Relaxed surfaces of Ni13B8Ir8 (Fm-3m)

Miller indices refer to the conventional cell with roughly a = 10.7 Å. A slab's termination, or an adsorbate's site, needn't be the most stable one. Unless it was free, the lattice is the bulk crystal's, which may come from another functional.

A (111) slab (16 B, 16 Ir and 26 Ni atoms, net moment 12.4 μB), relaxed in r2SCAN with the first 29 atoms held:
58
Lattice="7.5305 0 0 -3.7653 6.5216 0 0 0 25.7129" pbc="T T F"
Ni 0 4.348 6.432
Ni -1.25 2.211 6.499
Ni 1.25 2.211 6.499
Ni -2.475 4.334 6.499
Ni 2.475 4.334 6.499
Ni -1.226 6.498 6.499
Ni 1.226 6.498 6.499
Ir 3.765 2.174 6.987
Ir 0 0 7.102
B 0 1.948 8.166
B -2.078 5.548 8.166
B 2.078 5.548 8.166
Ni -1.238 3.633 8.492
Ni 1.238 3.633 8.492
Ni 0 5.777 8.492
Ir 1.894 1.094 8.84
Ir 5.636 1.094 8.84
Ir 3.765 4.334 8.84
B 3.765 2.174 9.03
Ir 0 2.302 10.431
Ir -1.772 5.371 10.431
Ir 1.772 5.371 10.431
Ni 3.765 0.749 10.676
Ni 2.531 2.886 10.676
Ni 4.999 2.886 10.676
B 1.689 0.975 10.996
B 5.841 0.975 10.996
B 3.765 4.571 10.996
B 0 4.348 11.154
Ir 0 0 12.014
Ni 2.538 0.038 12.698
Ni 4.993 0.038 12.698
Ni 1.302 2.179 12.698
Ni 3.765 2.174 12.71
Ni 6.229 2.179 12.698
Ni 2.529 4.305 12.698
Ni 5.001 4.305 12.698
Ir 0 4.348 13.34
B 0 0 14.116
B -1.661 3.389 14.449
B 1.661 3.389 14.449
B 0 6.266 14.449
Ni 2.547 1.471 14.734
Ni 4.983 1.471 14.734
Ni 3.765 3.58 14.734
Ir 0 1.98 14.932
Ir -2.05 5.532 14.932
Ir 2.05 5.532 14.932
B 3.765 2.174 16.471
Ir -1.858 3.275 16.584
Ir 1.858 3.275 16.584
Ir 0 6.494 16.584
Ni 1.247 0.72 16.861
Ni 6.284 0.72 16.861
Ni 3.765 5.082 16.861
B 0 2.345 17.068
B -1.734 5.349 17.068
B 1.734 5.349 17.068

A (111) slab (16 B, 16 Ir and 26 Ni atoms, net moment 12.5 μB), relaxed in r2SCAN with the first 29 atoms held:
58
Lattice="7.5305 0 0 -3.7653 6.5216 0 0 0 25.7129" pbc="T T F"
B 0 2.346 6.151
B -1.733 5.349 6.151
B 1.733 5.349 6.151
Ni 1.247 0.72 6.362
Ni 6.284 0.72 6.362
Ni 3.765 5.082 6.362
Ir -1.86 3.274 6.636
Ir 1.86 3.274 6.636
Ir 0 6.495 6.636
B 3.765 2.174 6.742
Ir 0 1.991 8.285
Ir -2.041 5.526 8.285
Ir 2.041 5.526 8.285
Ni 2.548 1.471 8.488
Ni 4.983 1.471 8.488
Ni 3.765 3.58 8.488
B -1.664 3.387 8.775
B 1.664 3.387 8.775
B 0 6.27 8.775
B 0 0 9.052
Ir 0 4.348 9.889
Ni 2.531 0.037 10.521
Ni 4.999 0.037 10.521
Ni 1.297 2.174 10.521
Ni 3.765 2.174 10.521
Ni 6.233 2.174 10.521
Ni 2.531 4.311 10.521
Ni 4.999 4.311 10.521
Ir 0 0 11.154
B 0 4.348 12.047
B 1.679 0.97 12.191
B 5.851 0.97 12.191
B 3.765 4.582 12.191
Ni 3.765 0.751 12.556
Ni 2.533 2.886 12.556
Ni 4.998 2.886 12.556
Ir 0 2.328 12.792
Ir -1.749 5.358 12.792
Ir 1.749 5.358 12.792
B 3.765 2.174 14.187
Ir 1.889 1.09 14.365
Ir 5.642 1.09 14.365
Ir 3.765 4.341 14.365
Ni -1.24 3.632 14.736
Ni 1.24 3.632 14.736
Ni 0 5.78 14.736
B 0 1.948 15.05
B -2.078 5.548 15.05
B 2.078 5.548 15.05
Ir 0 0 16.108
Ir 3.765 2.174 16.226
Ni -1.25 2.208 16.717
Ni 1.25 2.208 16.717
Ni -2.478 4.335 16.717
Ni 2.478 4.335 16.717
Ni -1.228 6.5 16.717
Ni 1.228 6.5 16.717
Ni 0 4.348 16.794

A (111) slab with H2O added as an adsorbate (16 B, 2 H, 16 Ir, 26 Ni and 1 O atoms, net moment 12.3 μB), relaxed in r2SCAN with the first 29 atoms held:
61
Lattice="7.5305 0 0 -3.7653 6.5216 0 0 0 25.7129" pbc="T T F"
B 0 2.346 6.151
B -1.733 5.349 6.151
B 1.733 5.349 6.151
Ni 1.247 0.72 6.362
Ni 6.284 0.72 6.362
Ni 3.765 5.082 6.362
Ir -1.86 3.274 6.636
Ir 1.86 3.274 6.636
Ir 0 6.495 6.636
B 3.765 2.174 6.742
Ir 0 1.991 8.285
Ir -2.041 5.526 8.285
Ir 2.041 5.526 8.285
Ni 2.548 1.471 8.488
Ni 4.983 1.471 8.488
Ni 3.765 3.58 8.488
B -1.664 3.387 8.775
B 1.664 3.387 8.775
B 0 6.27 8.775
B 0 0 9.052
Ir 0 4.348 9.889
Ni 2.531 0.037 10.521
Ni 4.999 0.037 10.521
Ni 1.297 2.174 10.521
Ni 3.765 2.174 10.521
Ni 6.233 2.174 10.521
Ni 2.531 4.311 10.521
Ni 4.999 4.311 10.521
Ir 0 0 11.154
B -0.008 4.352 12.048
B 1.677 0.972 12.199
B 5.852 0.969 12.188
B 3.762 4.58 12.189
Ni 3.761 0.752 12.558
Ni 2.531 2.883 12.559
Ni 4.998 2.886 12.552
Ir 0.003 2.334 12.794
Ir -1.758 5.364 12.794
Ir 1.747 5.355 12.791
B 3.775 2.17 14.186
Ir 1.883 1.103 14.388
Ir 5.649 1.089 14.351
Ir 3.763 4.336 14.364
Ni -1.239 3.636 14.723
Ni 0.006 5.781 14.714
Ni 1.242 3.618 14.765
B -2.082 5.551 15.043
B 0.005 1.955 15.078
B 2.073 5.544 15.051
Ir 7.52 0 16.1
Ir 3.762 2.184 16.224
Ni -1.278 2.218 16.688
Ni -2.477 4.343 16.714
Ni 2.482 4.353 16.723
Ni -1.215 6.485 16.699
Ni 1.223 6.507 16.708
Ni 1.262 2.198 16.833
Ni -0.012 4.368 16.768
H 0.557 1.002 18.795
O 1.057 1.833 18.873
H 0.419 2.483 19.198

A (111) slab with H2O added as an adsorbate (16 B, 2 H, 16 Ir, 26 Ni and 1 O atoms, net moment 13.4 μB), relaxed in r2SCAN with the first 29 atoms held:
61
Lattice="7.5305 0 0 -3.7653 6.5216 0 0 0 25.7129" pbc="T T F"
Ni 0 4.348 6.432
Ni -1.25 2.211 6.499
Ni 1.25 2.211 6.499
Ni -2.475 4.334 6.499
Ni 2.475 4.334 6.499
Ni -1.226 6.498 6.499
Ni 1.226 6.498 6.499
Ir 3.765 2.174 6.987
Ir 0 0 7.102
B 0 1.948 8.166
B -2.078 5.548 8.166
B 2.078 5.548 8.166
Ni -1.238 3.633 8.492
Ni 1.238 3.633 8.492
Ni 0 5.777 8.492
Ir 1.894 1.094 8.84
Ir 5.636 1.094 8.84
Ir 3.765 4.334 8.84
B 3.765 2.174 9.03
Ir 0 2.302 10.431
Ir -1.772 5.371 10.431
Ir 1.772 5.371 10.431
Ni 3.765 0.749 10.676
Ni 2.531 2.886 10.676
Ni 4.999 2.886 10.676
B 1.689 0.975 10.996
B 5.841 0.975 10.996
B 3.765 4.571 10.996
B 0 4.348 11.154
Ir 0 0 12.006
Ni 2.535 0.037 12.705
Ni 4.993 0.038 12.696
Ni 1.299 2.177 12.705
Ni 3.762 2.172 12.706
Ni 6.233 2.178 12.705
Ni 2.53 4.305 12.696
Ni 5.003 4.309 12.705
Ir 0.003 4.35 13.344
B 0.037 0.021 14.096
B -1.659 3.39 14.435
B 1.662 3.392 14.439
B 0.003 6.265 14.439
Ni 4.979 1.469 14.721
Ni 3.762 3.578 14.721
Ni 2.544 1.469 14.751
Ir 2.082 5.55 14.923
Ir 0.005 1.973 14.954
Ir -2.054 5.539 14.954
B 3.728 2.152 16.481
Ir 1.86 3.301 16.575
Ir 5.64 3.256 16.567
Ir 0.024 6.482 16.575
Ni 6.3 0.732 16.861
Ni 3.784 5.09 16.861
Ni 1.285 0.742 17.112
B -0.013 2.416 17.05
B -1.679 5.303 17.05
B 1.76 5.364 17.076
O 1.481 0.855 19.196
H 2.357 0.472 19.338
H 1.587 1.806 19.338

A (111) slab with NH3 added as an adsorbate (16 B, 3 H, 16 Ir, 1 N and 26 Ni atoms, net moment 12.1 μB), relaxed in r2SCAN with the first 29 atoms held:
62
Lattice="7.5305 0 0 -3.7653 6.5216 0 0 0 25.7129" pbc="T T F"
B 0 2.346 6.151
B -1.733 5.349 6.151
B 1.733 5.349 6.151
Ni 1.247 0.72 6.362
Ni 6.284 0.72 6.362
Ni 3.765 5.082 6.362
Ir -1.86 3.274 6.636
Ir 1.86 3.274 6.636
Ir 0 6.495 6.636
B 3.765 2.174 6.742
Ir 0 1.991 8.285
Ir -2.041 5.526 8.285
Ir 2.041 5.526 8.285
Ni 2.548 1.471 8.488
Ni 4.983 1.471 8.488
Ni 3.765 3.58 8.488
B -1.664 3.387 8.775
B 1.664 3.387 8.775
B 0 6.27 8.775
B 0 0 9.052
Ir 0 4.348 9.889
Ni 2.531 0.037 10.521
Ni 4.999 0.037 10.521
Ni 1.297 2.174 10.521
Ni 3.765 2.174 10.521
Ni 6.233 2.174 10.521
Ni 2.531 4.311 10.521
Ni 4.999 4.311 10.521
Ir 0 0 11.154
B 0.008 4.346 12.05
B 1.678 0.967 12.189
B 5.853 0.97 12.2
B 3.769 4.579 12.188
Ni 3.77 0.751 12.559
Ni 2.531 2.885 12.552
Ni 5 2.881 12.559
Ir -0.004 2.328 12.795
Ir -1.749 5.354 12.79
Ir 1.759 5.365 12.795
B 3.753 2.171 14.182
Ir 1.883 1.089 14.355
Ir 5.645 1.106 14.398
Ir 3.767 4.33 14.363
Ni 1.238 3.632 14.723
Ni -0.008 5.777 14.707
Ni -1.239 3.615 14.76
B -2.076 5.543 15.048
B 2.084 5.548 15.04
B -0.008 1.954 15.084
Ir -3.753 6.514 16.101
Ir 3.767 2.176 16.226
Ni 1.276 2.21 16.693
Ni -2.487 4.349 16.71
Ni 2.48 4.336 16.712
Ni -1.224 6.5 16.705
Ni 1.214 6.474 16.69
Ni 6.262 2.19 16.846
Ni 0.016 4.365 16.762
N 6.301 1.975 18.831
H 6.747 1.084 19.03
H 5.35 1.954 19.187
H -0.718 2.71 19.307

A (111) slab with NH3 added as an adsorbate (16 B, 3 H, 16 Ir, 1 N and 26 Ni atoms, net moment 12.8 μB), relaxed in r2SCAN with the first 29 atoms held:
62
Lattice="7.5305 0 0 -3.7653 6.5216 0 0 0 25.7129" pbc="T T F"
Ni 0 4.348 6.432
Ni -1.25 2.211 6.499
Ni 1.25 2.211 6.499
Ni -2.475 4.334 6.499
Ni 2.475 4.334 6.499
Ni -1.226 6.498 6.499
Ni 1.226 6.498 6.499
Ir 3.765 2.174 6.987
Ir 0 0 7.102
B 0 1.948 8.166
B -2.078 5.548 8.166
B 2.078 5.548 8.166
Ni -1.238 3.633 8.492
Ni 1.238 3.633 8.492
Ni 0 5.777 8.492
Ir 1.894 1.094 8.84
Ir 5.636 1.094 8.84
Ir 3.765 4.334 8.84
B 3.765 2.174 9.03
Ir 0 2.302 10.431
Ir -1.772 5.371 10.431
Ir 1.772 5.371 10.431
Ni 3.765 0.749 10.676
Ni 2.531 2.886 10.676
Ni 4.999 2.886 10.676
B 1.689 0.975 10.996
B 5.841 0.975 10.996
B 3.765 4.571 10.996
B 0 4.348 11.154
Ir 7.527 0.002 12.038
Ni 4.992 0.037 12.699
Ni 2.532 0.058 12.697
Ni 1.297 2.187 12.697
Ni 3.76 2.177 12.718
Ni 6.23 2.18 12.699
Ni 2.52 4.305 12.697
Ni 4.981 4.3 12.697
Ir -0.024 4.362 13.335
B 7.411 0.069 14.152
B -1.691 3.406 14.429
B 1.669 3.384 14.408
B -0.03 6.283 14.43
Ni 4.991 1.466 14.729
Ni 2.541 1.494 14.768
Ni 3.742 3.575 14.768
Ir 0.01 2.054 14.945
Ir 1.991 5.485 14.945
Ir -2.097 5.558 14.896
B 3.853 2.123 16.441
Ir -1.874 3.33 16.58
Ir -0.056 6.48 16.58
Ni 1.183 0.72 16.832
Ni 6.223 0.755 16.848
Ir 1.907 3.246 16.751
Ni 3.733 5.137 16.833
B -0.059 2.355 17.039
B 1.696 5.395 17.039
B -1.799 5.386 17.081
N 2.237 3.056 18.89
H 2.28 2.072 19.133
H 3.121 3.494 19.128
H 1.493 3.499 19.415

A (111) slab with NH3 added as an adsorbate (16 B, 3 H, 16 Ir, 1 N and 26 Ni atoms, net moment 13.3 μB), relaxed in r2SCAN with the first 29 atoms held:
62
Lattice="7.5305 0 0 -3.7653 6.5216 0 0 0 25.7129" pbc="T T F"
Ni 0 4.348 6.432
Ni -1.25 2.211 6.499
Ni 1.25 2.211 6.499
Ni -2.475 4.334 6.499
Ni 2.475 4.334 6.499
Ni -1.226 6.498 6.499
Ni 1.226 6.498 6.499
Ir 3.765 2.174 6.987
Ir 0 0 7.102
B 0 1.948 8.166
B -2.078 5.548 8.166
B 2.078 5.548 8.166
Ni -1.238 3.633 8.492
Ni 1.238 3.633 8.492
Ni 0 5.777 8.492
Ir 1.894 1.094 8.84
Ir 5.636 1.094 8.84
Ir 3.765 4.334 8.84
B 3.765 2.174 9.03
Ir 0 2.302 10.431
Ir -1.772 5.371 10.431
Ir 1.772 5.371 10.431
Ni 3.765 0.749 10.676
Ni 2.531 2.886 10.676
Ni 4.999 2.886 10.676
B 1.689 0.975 10.996
B 5.841 0.975 10.996
B 3.765 4.571 10.996
B 0 4.348 11.154
Ir 0.001 0 12.008
Ni 2.536 0.038 12.705
Ni 4.994 0.04 12.695
Ni 1.3 2.177 12.704
Ni 3.763 2.173 12.708
Ni 6.236 2.179 12.704
Ni 2.532 4.305 12.694
Ni 5.005 4.311 12.704
Ir 0.006 4.351 13.343
B 0.042 0.025 14.1
B -1.656 3.392 14.434
B 1.665 3.392 14.439
B 0.004 6.268 14.44
Ni 4.982 1.473 14.719
Ni 3.766 3.578 14.719
Ni 2.545 1.47 14.754
Ir 2.084 5.551 14.916
Ir 0.006 1.976 14.953
Ir -2.051 5.539 14.953
B 3.731 2.155 16.482
Ir 1.859 3.302 16.572
Ir 5.641 3.257 16.572
Ir 0.024 6.482 16.572
Ni 6.293 0.731 16.853
Ni 3.779 5.084 16.854
B -0.009 2.405 17.046
B -1.687 5.311 17.044
B 1.763 5.366 17.072
Ni 1.274 0.735 17.156
N 1.3 0.755 19.17
H 2.072 0.194 19.51
H 0.433 0.389 19.547
H 1.419 1.711 19.486
